Relaxed structures: bilayer SnSb2Te4

The layers stand free in vacuum.

One layer alone (2 Sb, 1 Sn and 4 Te atoms), relaxed in r2SCAN+rVV10:
7
Lattice="4.3264 0 0 -2.1632 3.7467 0 0 0 43.2" pbc="T T F"
Te 2.163 1.249 23.07
Sb 0 2.498 24.723
Te 0 0 26.707
Sn 2.163 1.249 28.601
Te 0 2.498 30.494
Sb 0 0 32.478
Te 2.163 1.249 34.13
